Relaxed structures: amorphous Si79Al21 oxynitride with 51% N

A learned potential made each cell by melting and quenching, and DFT then relaxed it at 0 K.

A cell of the glass, with its volume free (Al8N30O29Si31), relaxed in r2SCAN+rVV10:
98
Lattice="10.5609 0 0 0 10.5609 0 0 0 10.5609" pbc="T T T"
Al 1.71 4.637 0.13
N 4.581 7.607 0.316
Si 10.512 9.339 0.288
Si 4.929 9.413 0.351
O 2.147 1.375 0.643
O 9.413 10.486 0.594
Si 3.269 2.384 1.147
O 8.957 4.614 1.089
N 5.266 5.064 1.135
O 0.681 5.869 1.155
Si 1.647 7.243 1.312
Si 8.072 3.114 1.529
O 7.136 0.792 1.605
O 2.397 3.805 1.678
N 0.709 8.658 1.677
Si 4.7 6.579 1.753
Si 8.682 0.498 1.904
N 4.791 9.986 1.926
N 4.558 2.327 2.197
N 9.224 2.085 2.276
Al 9.864 5.622 2.294
N 2.901 6.447 2.251
Si 5.289 3.885 2.358
Al 5.682 0.918 2.582
N 6.938 3.57 2.739
N 5.486 7.459 2.997
O 9.103 9.939 3.005
Si 2.762 4.884 3.063
Si 10.256 8.756 3.092
N 9.579 7.188 3.191
Si 4.659 8.972 3.243
O 10.017 4.338 3.418
O 4.301 4.605 3.489
Si 9.743 2.781 3.721
O 3.159 8.981 3.867
O 6.281 1.426 4.174
O 1.821 4.49 4.339
N 0.545 1.968 4.394
Si 6.947 2.862 4.368
O 7.455 6.193 4.45
N 0.544 9.295 4.461
N 5.747 9.428 4.466
Si 6.381 7.808 4.57
Si 8.957 7.015 4.773
N 8.522 2.787 4.958
Si 0.439 0.352 5.149
Si 2.148 9.062 5.135
Si 1.304 3.222 5.345
O 6.08 3.953 5.252
N 8.087 8.355 5.364
Si 6.425 5.483 5.627
O 10.194 6.405 5.638
N 5.379 6.832 5.73
N 1.967 0.06 5.899
Si 5.399 10.229 5.925
N 9.527 0.485 6.049
O 2.673 2.713 5.971
N 2.363 7.54 6.04
O 4.533 1.024 6.056
Si 8.328 9.782 6.333
Si 9.207 2.209 6.412
Si 3.009 1.237 6.613
Si 0.871 6.874 6.617
O 4.294 9.167 6.567
N 0.063 3.289 6.676
Si 4.063 7.553 6.669
O 7.499 5.466 6.804
N 6.806 10.32 6.822
O 0.16 8.106 7.392
O 1.079 5.595 7.602
O 8.223 2.275 7.725
O 8.734 9.559 8.048
Si 0.09 4.36 8.057
N 2.942 1.33 8.26
N 4.284 7.247 8.316
Si 7.458 5.301 8.398
Si 10.184 8.939 8.62
Al 7.064 10.272 8.628
N 9.066 4.814 8.691
N 6.287 4.093 8.844
O 6.231 1.34 9.032
Si 7.211 2.674 8.968
Al 4.455 1.332 9.199
O 7.147 6.657 9.15
Al 5.819 7.667 9.343
N 0.718 9.96 9.438
Al 2.133 0.466 9.644
N 0.476 3.767 9.692
Si 3.392 6.87 9.692
N 3.176 5.231 9.824
N 6.28 9.317 9.885
Al 4.811 4.407 9.995
O 9.737 8.14 9.988
O 3.881 10.369 10.037
Si 9.398 3.982 10.127
O 4.173 2.736 10.293
O 2.049 7.586 10.319
N 8.171 2.763 10.39

A cell of the glass, with its volume free (Al8N30O29Si31), relaxed in r2SCAN+rVV10:
98
Lattice="10.4107 0 0 0 10.4107 0 0 0 10.4107" pbc="T T T"
N 5.95 2.141 0.028
Si 4.167 1.874 0.103
O 0.725 4.029 0.129
Si 9.489 4.218 0.162
N 9.947 9.519 0.209
N 6.073 6.887 0.294
O 2.849 5.713 0.356
Si 0.491 0.53 0.563
Si 6.175 0.514 0.728
O 3.263 3.143 0.692
O 3.532 8.503 0.683
N 4.508 0.56 1.208
O 9.865 1.496 1.307
Si 2.724 6.998 1.333
O 8.102 7.87 1.404
N 1.868 0.428 1.642
Si 8.806 9.312 1.583
Si 3.327 9.867 1.71
N 7.477 0.107 1.763
N 9.17 3.995 1.84
Si 6.766 7.052 1.884
N 1.365 7.397 2.064
O 4.043 6.688 2.275
O 7.148 5.551 2.372
Si 9.705 2.537 2.519
Si 8.581 5.096 3.012
N 9.69 9.18 3.01
Si 1.824 1.403 3.117
O 6.135 1.974 3.139
O 0.83 2.695 3.118
Si 0.169 7.632 3.124
Si 7.364 0.894 3.276
N 3.559 9.219 3.322
N 6.102 7.825 3.363
N 9.492 6.377 3.507
Si 4.366 7.682 3.502
O 8.758 1.695 3.564
N 3.402 1.466 3.856
Si 4.844 2.348 4.087
O 4.564 3.917 4.306
O 8.497 4.159 4.336
N 1.285 0.42 4.439
O 7.133 10.206 4.469
Si 2.979 10.297 4.602
O 3.56 6.813 4.711
Al 10.282 9.612 4.685
Si 6.831 8.597 4.781
N 0.599 7.899 4.879
Al 9.475 6.803 5.284
Al 3.955 5.16 5.352
O 5.429 1.63 5.473
Al 2.239 7.738 5.612
N 8.154 8.043 5.71
O 5.582 8.426 5.822
Al 0.562 1.527 5.915
Si 8.632 3.993 5.963
N 3.134 9.361 5.995
O 9.874 0.05 6.196
N 9.452 2.55 6.334
O 2.599 4.412 6.292
N 6.974 3.797 6.395
N 9.125 5.527 6.598
Si 6.124 2.374 6.684
O 5.005 5.727 6.658
Si 4.522 9.038 6.904
Al 8.698 1.045 7.035
N 1.895 1.687 7.073
N 2.215 6.888 7.211
O 5.32 10.387 7.349
O 4.877 3.21 7.418
Si 5.893 4.66 7.387
Si 8.183 8.159 7.408
Si 2.014 5.281 7.554
Al 3.17 2.766 7.713
O 7.887 9.808 7.725
N 7.075 1.696 8.011
O 0.582 5.09 8.245
Si 9.643 5.977 8.181
N 9.666 7.745 8.171
O 7.108 7.205 8.261
Si 6.502 0.072 8.415
Si 2.451 8.048 8.447
N 4.14 8.276 8.401
Si 1.951 0.773 8.503
N 1.516 9.515 8.493
O 2.782 4.269 8.733
N 6.458 4.608 8.988
N 3.447 1.443 9.062
Si 0.251 8.611 9.33
Si 7.02 2.981 9.422
O 0.796 1.284 9.577
Si 7.138 6.129 9.575
N 8.854 5.632 9.734
O 1.433 7.461 9.668
O 8.591 3.022 9.826
N 6.237 9.78 9.875
Al 5.101 8.288 9.956
Si 2.323 4.263 10.373

A cell of the glass, with its volume free (Al8N30O29Si31), relaxed in r2SCAN+rVV10:
98
Lattice="10.6082 0 0 0 10.6082 0 0 0 10.6082" pbc="T T T"
Si 9.757 0.587 0.046
O 6.495 9.854 0.069
N 8.164 1.316 0.177
N 0.273 7.134 0.159
O 6.877 3.639 0.549
N 4.646 5.422 0.469
N 1.063 4.372 0.564
N 3.71 7.987 0.627
Si 3.767 1.86 1.015
Si 6.876 0.428 1.103
Al 2.95 4.627 1.191
Si 0.566 5.856 1.323
N 5.401 1.287 1.44
Si 1.471 0.041 1.508
N 10.416 0.199 1.572
O 8.841 8.143 1.557
Si 5.553 5.873 1.793
Si 7.581 4.02 1.932
N 3.963 3.309 1.99
N 7.241 5.753 1.969
O 2.096 6.112 1.973
N 2.524 1.214 2.083
O 9.111 3.552 2.231
O 1.849 9.244 2.334
O 7.665 10.512 2.427
N 9.953 5.956 2.535
Al 3.108 7.549 2.469
Al 9.253 9.794 2.508
Si 8.46 6.852 2.599
Si 5.249 2.42 2.775
N 4.601 6.407 3.026
N 6.693 3.207 3.117
Si 9.785 4.473 3.421
O 0.72 4.005 3.676
Al 2.889 1.423 3.847
N 10.321 9.184 3.917
Si 1.407 9.237 3.964
N 8.042 7.453 4.107
N 4.65 1.697 4.212
N 2.6 8.077 4.261
Si 4.568 5.648 4.552
O 1.882 0.095 4.712
Si 7.077 3.738 4.682
N 8.582 4.556 4.657
O 3.133 4.814 4.703
Si 9.274 8.338 4.921
Si 1.734 4.035 4.952
O 5.901 4.85 4.955
O 2.191 2.463 5.164
Al 8.287 6.161 5.568
Si 5.452 1.478 5.671
O 4.581 6.801 5.678
O 6.094 10.569 5.726
N 6.828 2.527 5.832
N 9.906 7.022 5.783
Si 3.228 7.652 5.767
O 8.561 9.422 5.907
Al 1.461 1.133 6.189
O 0.707 4.405 6.154
O 10.599 1.902 6.529
O 2.113 6.665 6.461
Si 7.337 10.103 6.637
Si 0.607 7.209 6.728
O 0.946 8.868 6.743
N 3.652 8.882 6.898
O 4.58 1.691 7.047
Si 10.471 3.381 7.137
O 7.371 6.314 7.069
Si 7.608 2.395 7.33
O 8.852 3.462 7.343
O 7.942 0.766 7.482
Si 2.196 9.45 7.619
N 2.005 0.485 7.844
N 6.649 9.008 7.821
Si 4.929 8.74 8.053
O 0.312 6.707 8.239
Si 6.971 7.173 8.353
O 0.637 3.778 8.511
Al 4.873 2.165 8.687
N 6.658 2.695 8.741
N 5.231 7.199 8.813
O 2.092 8.488 9.04
O 4.298 9.779 9.173
Si 1.33 6.993 9.432
Si 1.952 1.118 9.455
O 2.7 6.136 9.537
Al 7.626 9.397 9.475
N 8.031 7.492 9.61
N 3.434 2.041 9.891
N 9.419 9.651 9.912
N 0.385 1.696 9.988
Si 0.164 3.421 10.045
O 9.147 3.678 10.017
Si 7.745 2.81 10.084
Si 4.185 6.694 10.106
Si 3.217 9.228 10.266
Si 9.381 8.024 10.507
N 2.121 10.413 10.571
